Relaxed surfaces of Zr5Si4 (Pnma)

Miller indices refer to the conventional cell with roughly a = 6.9 Å, b = 13.5 Å, c = 7.1 Å. A slab's termination, or an adsorbate's site, needn't be the most stable one. Unless it was free, the lattice is the bulk crystal's, which may come from another functional.

A (010) slab (16 Si and 20 Zr atoms), relaxed in r2SCAN:
36
Lattice="6.9365 0 0 0 7.0919 0 0 0 27.4984" pbc="T T F"
Si 1.149 0.012 7.576
Si 4.617 3.534 7.576
Zr 5.835 1.251 8.471
Zr 2.367 2.295 8.471
Zr 6.818 4.853 8.5
Zr 3.349 5.785 8.5
Si 3.742 0.834 10.288
Si 0.274 2.712 10.288
Zr 4.583 3.561 10.404
Si 1.972 4.442 10.394
Si 5.44 6.196 10.394
Zr 1.115 7.077 10.404
Zr 5.793 1.27 12.062
Zr 2.325 2.276 12.062
Zr 6.857 4.808 12.397
Zr 3.389 5.829 12.397
Si 1.14 0.2 13.22
Si 4.608 3.346 13.22
Si 2.328 3.746 14.279
Si 5.796 6.892 14.279
Zr 3.548 1.262 15.102
Zr 0.08 2.284 15.102
Zr 4.611 4.816 15.436
Zr 1.143 5.821 15.436
Zr 5.821 0.015 17.094
Si 1.497 0.896 17.104
Si 4.965 2.65 17.104
Zr 2.353 3.531 17.094
Si 6.662 4.38 17.21
Si 3.194 6.258 17.21
Zr 3.587 1.307 18.999
Zr 0.119 2.239 18.999
Zr 4.57 4.797 19.028
Zr 1.102 5.841 19.028
Si 2.319 3.558 19.923
Si 5.787 7.079 19.923

A (101) slab (48 Si and 60 Zr atoms), relaxed in r2SCAN:
108
Lattice="9.9202 0 0 0 13.5648 0 0 0 30.6141" pbc="T T F"
Si 1.717 3.391 7.619
Si 7.625 3.391 8.532
Zr 9.732 1.797 8.644
Si 5.205 3.391 8.631
Zr 9.732 4.986 8.644
Zr 3.291 1.468 8.906
Zr 3.291 5.315 8.906
Zr 8.053 7.981 9.208
Zr 8.053 12.366 9.208
Si 5.374 7.441 9.292
Si 5.374 12.906 9.292
Si 0.851 7.298 9.523
Zr 0.659 10.174 9.482
Zr 5.622 10.174 9.466
Si 0.851 13.049 9.523
Si 1.606 3.391 10.023
Zr 6.512 1.611 10.249
Zr 6.512 5.172 10.249
Zr 3.098 8.481 10.333
Zr 3.098 11.867 10.333
Si 8.099 10.174 10.737
Si 8.855 0.605 11.051
Si 8.855 6.178 11.051
Zr 4.077 3.391 11.192
Zr 9.042 3.391 11.166
Si 4.187 0.48 11.37
Si 4.187 6.302 11.37
Zr 1.571 1.326 11.913
Zr 1.571 5.456 11.913
Zr 6.4 8.133 12.017
Zr 9.884 8.432 12.012
Si 4.483 10.174 12.008
Zr 9.884 11.915 12.012
Zr 6.4 12.214 12.017
Si 2.001 10.174 12.076
Si 6.641 3.391 12.417
Si 8.137 10.174 13.181
Zr 4.882 1.683 13.612
Si 0.37 3.391 13.614
Si 2.797 3.391 13.581
Zr 4.882 5.099 13.612
Zr 8.334 1.36 13.672
Zr 8.334 5.423 13.672
Zr 3.275 8.123 13.734
Zr 3.275 12.225 13.734
Si 0.649 7.311 14.33
Si 0.649 13.036 14.33
Zr 0.788 10.174 14.511
Zr 5.714 10.174 14.49
Si 5.91 7.31 14.642
Si 5.91 13.037 14.642
Si 6.675 3.391 14.9
Zr 8.216 8.452 15.242
Zr 8.216 11.895 15.242
Zr 1.704 1.67 15.372
Zr 1.704 5.113 15.372
Si 3.245 10.174 15.715
Si 4.01 0.528 15.973
Si 4.01 6.255 15.973
Zr 4.206 3.391 16.124
Zr 9.132 3.391 16.103
Si 9.271 0.529 16.284
Si 9.271 6.254 16.284
Zr 6.645 1.34 16.88
Zr 6.645 5.442 16.88
Zr 1.586 8.142 16.942
Zr 1.586 12.205 16.942
Zr 5.038 8.465 17.002
Si 7.123 10.174 17.033
Si 9.55 10.174 17
Zr 5.038 11.882 17.002
Si 1.783 3.391 17.433
Si 3.279 10.174 18.197
Si 7.919 3.391 18.538
Zr 3.52 1.351 18.597
Zr 0.036 1.65 18.602
Si 5.437 3.391 18.606
Zr 0.036 5.133 18.602
Zr 3.52 5.431 18.597
Zr 8.349 8.109 18.701
Zr 8.349 12.238 18.701
Si 5.733 7.263 19.244
Si 5.733 13.084 19.244
Zr 0.878 10.174 19.448
Zr 5.843 10.174 19.422
Si 1.065 7.387 19.563
Si 1.065 12.96 19.563
Si 1.821 3.391 19.877
Zr 6.823 1.698 20.282
Zr 6.823 5.084 20.282
Zr 3.408 8.393 20.365
Zr 3.408 11.954 20.365
Si 8.314 10.174 20.591
Si 9.069 0.515 21.092
Zr 4.298 3.391 21.148
Zr 9.261 3.391 21.132
Si 9.069 6.267 21.092
Si 4.546 0.658 21.322
Si 4.546 6.124 21.322
Zr 1.868 1.198 21.406
Zr 1.868 5.584 21.406
Zr 6.629 8.25 21.708
Zr 6.629 12.097 21.708
Zr 0.188 8.579 21.97
Si 4.716 10.174 21.983
Zr 0.188 11.768 21.97
Si 2.296 10.174 22.082
Si 8.204 10.174 22.995

A (021) slab (48 Si and 60 Zr atoms), relaxed in r2SCAN:
108
Lattice="6.9365 0 0 0 19.6261 0 0 0 28.5488" pbc="T T F"
Si 4.777 2.039 7.567
Si 5.501 6.206 7.578
Si 3.272 16.396 7.595
Zr 5.798 9.076 7.765
Zr 4.436 14.05 7.826
Zr 3.595 19.16 7.835
Zr 1.099 6.928 8.066
Si 2.236 12.43 8.136
Zr 5.837 16.903 8.096
Zr 6.714 3.875 8.314
Zr 1.208 14.831 8.436
Zr 0.02 0.306 8.499
Si 2.335 1.952 8.462
Zr 2.331 9.803 8.48
Si 4.544 11.425 8.458
Si 3.738 7.477 8.583
Si 1.487 17.543 8.747
Zr 3.557 4.634 8.976
Zr 6.875 11.936 9.949
Si 0.269 8.991 9.987
Si 5.811 14.747 9.983
Si 4.974 18.649 10.048
Zr 4.598 1.854 10.235
Si 1.175 5.212 10.329
Zr 5.792 6.738 10.292
Zr 3.496 16.299 10.513
Zr 4.582 9.583 10.574
Zr 2.353 19.386 10.617
Zr 3.409 12.684 10.746
Zr 1.163 2.599 10.894
Si 5.749 4.144 10.896
Zr 2.335 7.503 10.936
Si 1.15 14.329 11.069
Si 6.66 0.331 11.21
Si 1.988 10.262 11.22
Zr 0.086 17.057 11.185
Zr 3.513 4.669 12.439
Si 5.452 11.474 12.398
Si 3.198 1.781 12.521
Si 4.611 7.49 12.513
Zr 5.779 14.244 12.635
Si 2.313 17.57 12.825
Zr 4.6 19.118 12.762
Zr 6.878 9.097 12.918
Zr 1.108 12.153 13.012
Zr 5.819 2.34 13.083
Zr 0.068 5.415 13.139
Si 4.611 16.527 13.3
Zr 2.315 14.984 13.376
Zr 1.165 0.243 13.451
Si 2.321 7.047 13.549
Zr 3.391 9.835 13.632
Si 3.724 12.716 13.612
Si 1.471 3.02 13.686
Si 4.939 4.231 14.862
Si 0.256 14.161 14.937
Zr 6.86 17.042 14.916
Si 5.79 0.203 15
Zr 4.633 7.007 15.098
Si 1.143 10.35 15.249
Zr 5.784 11.893 15.173
Zr 3.536 1.836 15.41
Zr 2.351 4.91 15.466
Zr 4.576 14.724 15.537
Zr 3.409 17.78 15.63
Si 5.781 9.307 15.724
Zr 1.132 7.758 15.787
Zr 2.31 12.633 15.914
Si 6.666 5.47 16.028
Si 1.142 19.386 16.036
Zr 0.045 2.581 16.11
Si 1.984 15.402 16.151
Si 3.192 6.92 17.339
Si 5.456 16.615 17.329
Zr 3.554 9.82 17.364
Si 4.618 12.547 17.48
Zr 5.803 19.373 17.613
Si 2.281 3.106 17.653
Zr 4.631 4.651 17.654
Zr 6.877 14.193 17.803
Zr 5.821 7.49 17.932
Zr 0.028 10.577 18.036
Zr 1.114 17.293 17.975
Si 4.643 2.038 18.22
Zr 2.323 0.512 18.257
Zr 1.13 5.397 18.314
Si 1.505 8.228 18.501
Si 2.343 12.13 18.566
Zr 3.407 14.94 18.599
Si 3.737 17.885 18.562
Zr 0.089 2.617 19.572
Si 4.956 9.334 19.802
Zr 3.488 6.945 20.049
Si 0.27 19.4 19.966
Si 5.804 5.298 20.086
Zr 4.676 12.045 20.112
Si 1.076 15.452 20.091
Zr 5.799 17.073 20.069
Zr 3.246 3.375 20.234
Si 5.704 14.446 20.413
Zr 4.567 0.322 20.483
Zr 2.369 9.974 20.453
Zr 0.127 7.717 20.713
Zr 0.968 12.826 20.723
Zr 2.329 17.8 20.784
Si 2.032 1.044 20.971
Si 1.309 5.211 20.982
Si 6.74 10.481 20.953

A (120) slab (48 Si and 60 Zr atoms), relaxed in r2SCAN:
108
Lattice="7.0919 0 0 0 19.4026 0 0 0 29.2045" pbc="T T F"
Si 0.81 14.513 7.437
Zr 2.222 16.68 7.734
Zr 1.177 11.766 7.793
Zr 3.576 13.957 7.979
Si 0.43 18.451 8.023
Si 2.522 4.038 8.408
Si 0.108 9.409 8.534
Zr 4.905 10.918 8.522
Zr 2.212 1.086 8.59
Si 3.953 7.866 8.714
Si 6.175 13.382 8.662
Zr 7.091 3.41 8.89
Zr 6.01 16.282 8.927
Zr 1.481 6.487 9.068
Zr 5.837 0.491 9.333
Zr 4.718 5.408 9.282
Si 3.737 18.242 9.34
Si 4.336 2.754 9.353
Si 2.813 12.138 9.869
Zr 2.317 9.423 10.105
Si 3.396 15.916 10.077
Zr 1.294 14.316 10.155
Zr 0.005 11.514 10.553
Zr 5.862 8.388 10.724
Si 0.883 1.61 10.806
Zr 1.26 17.99 10.805
Si 6.842 5.438 10.892
Si 3.397 6.986 10.98
Zr 4.838 13.774 11.146
Si 4.499 10.894 11.201
Zr 2.278 3.99 11.288
Zr 3.514 0.914 11.375
Zr 5.79 3.003 11.705
Si 6.88 15.842 11.749
Zr 4.799 17.476 11.759
Si 6.297 0.309 11.988
Si 0.814 9.612 12.363
Zr 1.259 6.913 12.557
Zr 2.303 11.845 12.582
Si 0.212 13.471 12.605
Zr 3.578 9.015 12.973
Zr 4.817 5.922 13.103
Zr 2.268 15.554 13.198
Si 2.612 18.468 13.216
Si 3.761 2.932 13.414
Si 0.21 4.467 13.351
Si 6.182 8.381 13.581
Zr 5.847 11.297 13.623
Zr 1.253 1.517 13.692
Zr 0.002 17.844 13.831
Zr 4.794 0.495 14.202
Si 3.748 13.365 14.192
Zr 5.82 15.014 14.172
Si 4.322 17.229 14.423
Si 2.77 7.134 14.782
Zr 2.297 4.465 15.003
Zr 1.272 9.349 15.032
Si 3.343 10.997 15.012
Zr 7.09 6.518 15.373
Zr 5.839 3.442 15.513
Zr 1.245 13.065 15.582
Si 0.91 15.981 15.624
Si 3.331 2.028 15.791
Si 6.882 0.492 15.854
Si 4.48 5.894 15.989
Zr 4.824 8.808 16.007
Zr 2.275 18.44 16.102
Zr 3.514 15.347 16.232
Si 6.88 10.891 16.599
Zr 4.789 12.517 16.622
Zr 5.833 17.449 16.648
Si 6.278 14.75 16.841
Si 0.795 4.65 17.216
Zr 2.293 6.887 17.446
Zr 1.302 1.957 17.5
Si 0.212 8.521 17.456
Zr 3.578 4.046 17.83
Zr 4.814 0.97 17.916
Si 2.593 13.468 18.003
Zr 2.254 10.588 18.059
Si 3.695 17.376 18.225
Si 0.25 18.924 18.312
Si 6.209 3.349 18.399
Zr 5.832 6.372 18.399
Zr 1.23 15.975 18.481
Zr 7.087 12.848 18.652
Zr 5.798 10.046 19.049
Si 3.696 8.446 19.128
Zr 4.775 14.939 19.099
Si 4.279 12.224 19.335
Si 2.756 2.206 19.851
Zr 1.255 4.468 19.871
Si 3.355 6.12 19.865
Zr 2.374 18.954 19.923
Zr 5.61 17.876 20.137
Zr 0.001 1.55 20.314
Zr 1.082 8.08 20.277
Si 0.916 10.98 20.543
Si 3.138 16.496 20.49
Zr 4.879 3.874 20.615
Zr 2.187 13.444 20.683
Si 6.984 14.953 20.671
Si 4.57 0.921 20.797
Si 6.662 5.911 21.182
Zr 3.516 10.405 21.225
Zr 5.915 12.596 21.411
Zr 4.87 7.683 21.471
Si 6.282 9.849 21.767
